Relaxed surfaces of PbSn7Te8 (R3m)

Miller indices refer to the conventional cell with roughly a = 4.5 Å, c = 88.8 Å. A slab's termination, or an adsorbate's site, needn't be the most stable one. Unless it was free, the lattice is the bulk crystal's, which may come from another functional.

A (1 0 -1 16) slab (4 Pb, 28 Sn and 32 Te atoms), relaxed in r2SCAN+rVV10 with the first 32 atoms held:
64
Lattice="4.4833 0 0 0 36.1956 0 0 0 24.176" pbc="T T F"
Sn 2.242 2.549 10.425
Sn 2.242 7.052 10.44
Pb 2.242 25.166 10.429
Sn 2.242 29.74 10.394
Sn 2.242 34.242 10.41
Te 0 0.159 10.514
Te 0 4.662 10.529
Te 0 9.165 10.544
Sn 2.242 11.555 10.455
Sn 2.242 16.058 10.47
Sn 2.242 20.558 10.487
Te 0 27.359 10.477
Te 0 31.852 10.499
Te 0 13.667 10.56
Te 0 18.168 10.576
Te 0 22.663 10.597
Sn 0 0.267 13.595
Sn 0 4.77 13.61
Sn 0 9.273 13.625
Sn 0 13.777 13.639
Pb 0 27.387 13.613
Sn 0 31.961 13.579
Te 2.242 2.381 13.699
Te 2.242 6.883 13.714
Te 2.242 11.386 13.729
Te 2.242 15.888 13.744
Sn 0 18.279 13.655
Sn 0 22.779 13.672
Te 2.242 29.58 13.662
Te 2.242 34.073 13.683
Te 2.242 20.39 13.76
Te 2.242 24.884 13.782
Te 2.242 25.045 7.33
Te 2.242 2.396 7.398
Te 2.242 6.9 7.413
Te 2.242 11.399 7.428
Te 2.242 15.891 7.441
Te 2.242 20.37 7.446
Te 2.242 29.565 7.37
Te 2.242 34.083 7.382
Sn 0 0.385 7.527
Sn 0 4.889 7.543
Pb 0 22.94 7.521
Sn 0 27.548 7.491
Sn 0 32.072 7.511
Sn 0 9.387 7.559
Sn 0 13.881 7.573
Sn 0 18.362 7.583
Sn 2.242 34.334 16.647
Te 0 0.146 16.655
Sn 2.242 2.631 16.659
Te 0 4.634 16.671
Sn 2.242 7.132 16.674
Te 0 9.131 16.688
Sn 2.242 11.637 16.689
Te 0 13.633 16.703
Sn 2.242 16.147 16.706
Te 0 18.14 16.718
Sn 2.242 20.665 16.722
Te 0 22.655 16.745
Sn 2.242 25.184 16.739
Pb 2.242 29.777 16.704
Te 0 31.869 16.661
Te 0 27.18 16.784

A (1 1 -2 12) slab (5 Pb, 35 Sn and 40 Te atoms), relaxed in r2SCAN+rVV10 with the first 28 atoms held:
80
Lattice="7.7653 0 0 2.5884 31.0117 0 0 0 25.1964" pbc="T T F"
Te 3.883 11.345 10.936
Te 2.588 19.045 10.921
Te 5.177 3.643 10.952
Te 9.059 26.963 10.971
Sn 7.765 5.567 11.533
Sn 6.471 13.271 11.518
Sn 5.177 20.969 11.502
Sn 3.883 28.878 11.549
Te 2.588 7.17 12.017
Te 1.294 14.871 12.002
Te 7.765 22.562 11.983
Te 6.471 30.479 12.032
Sn 6.471 1.392 12.614
Sn 5.177 9.095 12.599
Sn 3.883 16.798 12.583
Pb 2.588 24.62 12.604
Te 1.294 2.994 13.098
Te 7.765 10.696 13.082
Te 6.471 18.397 13.066
Te 5.177 26.315 13.116
Sn 9.059 20.321 13.648
Sn 3.883 4.919 13.679
Sn 2.588 12.623 13.664
Sn 7.765 28.23 13.695
Te 5.177 14.223 14.148
Te 3.883 21.914 14.129
Te 6.471 6.521 14.163
Te 2.588 29.831 14.178
Sn 7.837 6.769 7.548
Sn 5.279 22.21 7.516
Te 7.638 23.842 7.705
Te 3.83 0.797 7.819
Te 2.412 8.42 7.762
Te 9.019 16.195 7.791
Sn 3.662 17.81 8.445
Sn 6.248 2.398 8.483
Pb 2.699 25.946 8.512
Sn 5.335 10.432 8.554
Te 1.217 4.435 8.939
Te 7.723 12.081 8.884
Te 6.398 19.857 8.896
Te 5.113 27.721 8.882
Sn 3.655 6.204 9.403
Sn 2.476 14.046 9.39
Sn 8.833 21.625 9.36
Sn 7.606 29.634 9.407
Te 5.129 15.646 9.843
Te 7.712 0.238 9.889
Te 6.407 7.961 9.917
Te 3.819 23.384 9.87
Sn 2.611 1.876 10.243
Sn 1.299 9.772 10.217
Sn 7.81 17.287 10.216
Pb 6.47 25.312 10.216
Sn 7.79 16.157 14.848
Sn 2.594 0.755 14.872
Sn 1.274 8.209 14.9
Pb 6.446 23.704 14.892
Te 5.22 2.306 15.343
Te 3.885 9.949 15.273
Te 2.636 17.713 15.301
Te 9.063 25.534 15.341
Sn 7.961 3.919 15.713
Sn 6.684 11.701 15.672
Sn 5.414 19.334 15.697
Sn 4.097 27.295 15.713
Te 1.304 13.483 16.24
Te 2.633 5.862 16.271
Te 7.823 21.248 16.256
Te 6.479 29.073 16.282
Sn 5.09 7.541 16.575
Sn 4.134 15.541 16.64
Pb 2.552 23.033 16.619
Sn 6.721 0.133 16.674
Te 1.346 1.712 17.329
Te 6.534 17.107 17.302
Te 7.888 9.449 17.376
Te 5.255 25.041 17.44
Sn 2.446 11.153 17.622
Sn 7.592 26.732 17.659

A (1 0 -1 28) slab (5 Pb, 35 Sn and 40 Te atoms), relaxed in r2SCAN+rVV10 with the first 32 atoms held:
80
Lattice="4.4833 0 0 0 46.8457 0 0 0 26.0685" pbc="T T F"
Te 2.242 2.183 10.871
Te 0 13.853 10.921
Te 2.242 25.531 10.962
Te 0 37.207 11.005
Pb 0 0.059 11.421
Sn 2.242 11.791 11.396
Sn 0 23.47 11.436
Sn 2.242 35.148 11.477
Te 0 9.516 12.131
Te 2.242 21.194 12.172
Te 0 32.871 12.213
Te 2.242 44.542 12.264
Sn 2.242 7.455 12.605
Sn 0 19.132 12.647
Sn 2.242 30.811 12.686
Sn 0 42.486 12.73
Te 0 5.186 13.332
Te 2.242 16.857 13.382
Te 0 28.534 13.423
Te 2.242 40.211 13.465
Pb 2.242 3.063 13.881
Sn 0 14.795 13.856
Sn 2.242 26.473 13.897
Sn 0 38.151 13.938
Te 2.242 12.519 14.592
Te 0 24.197 14.633
Te 0 0.699 14.724
Te 2.242 35.875 14.674
Sn 0 10.458 15.065
Sn 2.242 22.135 15.107
Sn 0 33.814 15.147
Sn 2.242 45.49 15.191
Te 0 3.675 7.307
Te 2.242 15.39 7.336
Te 0 27.071 7.377
Te 2.242 38.736 7.413
Sn 2.242 1.799 7.875
Sn 0 13.519 7.91
Sn 2.242 25.199 7.951
Sn 0 36.865 7.991
Te 0 46.016 8.497
Te 2.242 10.904 8.563
Te 0 22.584 8.603
Te 2.242 34.259 8.645
Sn 0 9.011 9.148
Sn 2.242 20.693 9.19
Sn 0 32.367 9.232
Pb 2.242 44.065 9.165
Te 2.242 6.558 9.754
Te 0 18.235 9.788
Te 2.242 29.912 9.829
Te 0 41.559 9.877
Sn 0 4.574 10.073
Sn 2.242 16.261 10.109
Sn 0 27.937 10.151
Sn 2.242 39.589 10.192
Te 2.242 8.184 15.81
Te 0 19.852 15.81
Te 2.242 31.518 15.856
Te 0 43.195 15.904
Pb 0 5.996 16.241
Sn 2.242 17.711 16.21
Sn 0 29.384 16.251
Sn 2.242 41.065 16.294
Te 0 15.492 16.996
Te 2.242 27.139 17.049
Te 0 38.816 17.087
Te 2.242 3.671 17.154
Sn 2.242 13.518 17.364
Sn 0 25.171 17.409
Sn 0 1.71 17.494
Sn 2.242 36.85 17.451
Te 0 11.154 18.223
Te 2.242 22.705 18.249
Te 0 34.38 18.289
Te 2.242 46.076 18.336
Sn 0 20.795 18.603
Sn 2.242 32.471 18.647
Pb 2.242 9.184 18.653
Sn 0 44.171 18.692

A (2 1 -3 10) slab (8 Pb, 56 Sn and 64 Te atoms), relaxed in r2SCAN+rVV10 with the first 48 atoms held:
128
Lattice="11.8617 0 0 1.6945 30.0874 0 0 0 25.8656" pbc="T T F"
Sn 0.847 4.211 10.821
Sn 1.695 19.15 10.838
Te 3.389 5.941 11.032
Te 4.236 20.879 11.049
Sn 5.931 8.004 11.188
Sn 6.778 22.944 11.205
Te 8.473 9.735 11.398
Te 9.32 24.672 11.416
Sn 11.014 11.798 11.554
Sn 11.862 26.735 11.572
Te 1.695 13.53 11.764
Te 2.542 28.456 11.784
Pb 3.389 0.57 11.917
Sn 4.236 15.594 11.92
Te 5.931 2.396 12.112
Te 6.778 17.324 12.131
Sn 8.473 4.449 12.269
Sn 9.32 19.389 12.286
Te 11.014 6.179 12.48
Te 11.862 21.118 12.497
Sn 1.695 8.243 12.636
Sn 2.542 23.183 12.653
Te 4.236 9.974 12.846
Te 5.084 24.911 12.864
Sn 6.778 12.037 13.002
Sn 7.625 26.974 13.02
Te 9.32 13.768 13.212
Te 10.167 28.695 13.232
Pb 11.014 0.808 13.365
Sn 11.862 15.832 13.368
Te 1.695 2.635 13.56
Te 2.542 17.562 13.579
Sn 4.236 4.688 13.717
Sn 5.084 19.627 13.734
Te 6.778 6.418 13.928
Te 7.625 21.356 13.945
Sn 9.32 8.481 14.084
Sn 10.167 23.421 14.101
Te 11.862 10.212 14.294
Te 12.709 25.149 14.312
Sn 2.542 12.276 14.45
Sn 3.389 27.212 14.467
Te 5.084 14.007 14.66
Te 5.931 28.933 14.68
Pb 6.778 1.047 14.813
Sn 7.625 16.071 14.816
Te 9.32 2.874 15.008
Te 10.167 17.801 15.027
Te 3.279 27.562 7.424
Sn 11.9 11.064 7.473
Te 2.399 12.65 7.458
Sn 12.768 25.996 7.46
Pb 6.026 29.889 7.727
Te 6.763 1.561 7.768
Sn 5.234 14.871 7.792
Te 7.608 16.533 7.842
Sn 9.427 3.701 8.168
Te 11.869 5.405 8.209
Sn 10.275 18.645 8.202
Te 12.719 20.345 8.227
Sn 2.703 7.457 8.578
Te 5.077 9.218 8.566
Sn 3.547 22.394 8.591
Te 5.929 24.147 8.58
Sn 7.719 11.147 8.907
Te 10.151 13 8.876
Sn 8.535 26.061 8.92
Te 10.994 27.901 8.86
Sn 1.066 14.757 9.123
Pb 1.876 29.791 9.116
Te 2.556 1.766 9.17
Te 3.436 16.72 9.217
Sn 5.314 3.558 9.407
Te 7.636 5.597 9.543
Sn 6.159 18.557 9.46
Te 8.493 20.566 9.56
Sn 10.313 7.355 9.808
Sn 11.163 22.3 9.822
Te 0.858 9.422 9.902
Te 1.711 24.365 9.908
Sn 3.488 11.324 10.026
Sn 4.321 26.275 10.017
Te 5.989 13.211 10.205
Te 6.83 28.151 10.186
Pb 7.702 0.294 10.464
Sn 8.564 15.341 10.496
Te 10.184 2.155 10.559
Te 10.996 17.123 10.623
Te 2.527 6.64 15.335
Te 3.376 21.593 15.34
Sn 12.78 19.8 15.432
Sn 11.935 4.832 15.463
Sn 4.963 8.787 15.752
Te 7.567 10.545 15.752
Sn 5.823 23.736 15.759
Te 8.428 25.503 15.76
Te 12.643 14.369 16.045
Sn 10.171 12.604 16.06
Sn 11.045 27.577 16.094
Te 1.666 29.323 16.089
Pb 2.471 1.473 16.292
Sn 3.334 16.486 16.263
Te 5.027 3.239 16.411
Te 5.845 18.17 16.411
Sn 7.552 5.4 16.616
Sn 8.399 20.335 16.629
Te 10.082 7.085 16.743
Te 10.925 22.019 16.765
Sn 0.865 9.221 16.981
Sn 1.725 24.16 16.996
Te 3.311 10.861 17.07
Sn 6.112 12.794 17.15
Te 4.17 25.795 17.096
Sn 6.973 27.741 17.169
Te 8.403 14.592 17.399
Pb 10.287 1.449 17.497
Sn 11.173 16.493 17.469
Te 9.266 29.532 17.463
Sn 3.618 5.412 17.836
Sn 4.462 20.368 17.845
Te 0.77 3.406 17.924
Te 1.646 18.321 17.86
Te 5.861 7.228 18.183
Te 6.711 22.163 18.196
Sn 8.786 9.3 18.256
Sn 9.639 24.247 18.266
Te 11.041 11.068 18.51
Te 11.899 25.995 18.533
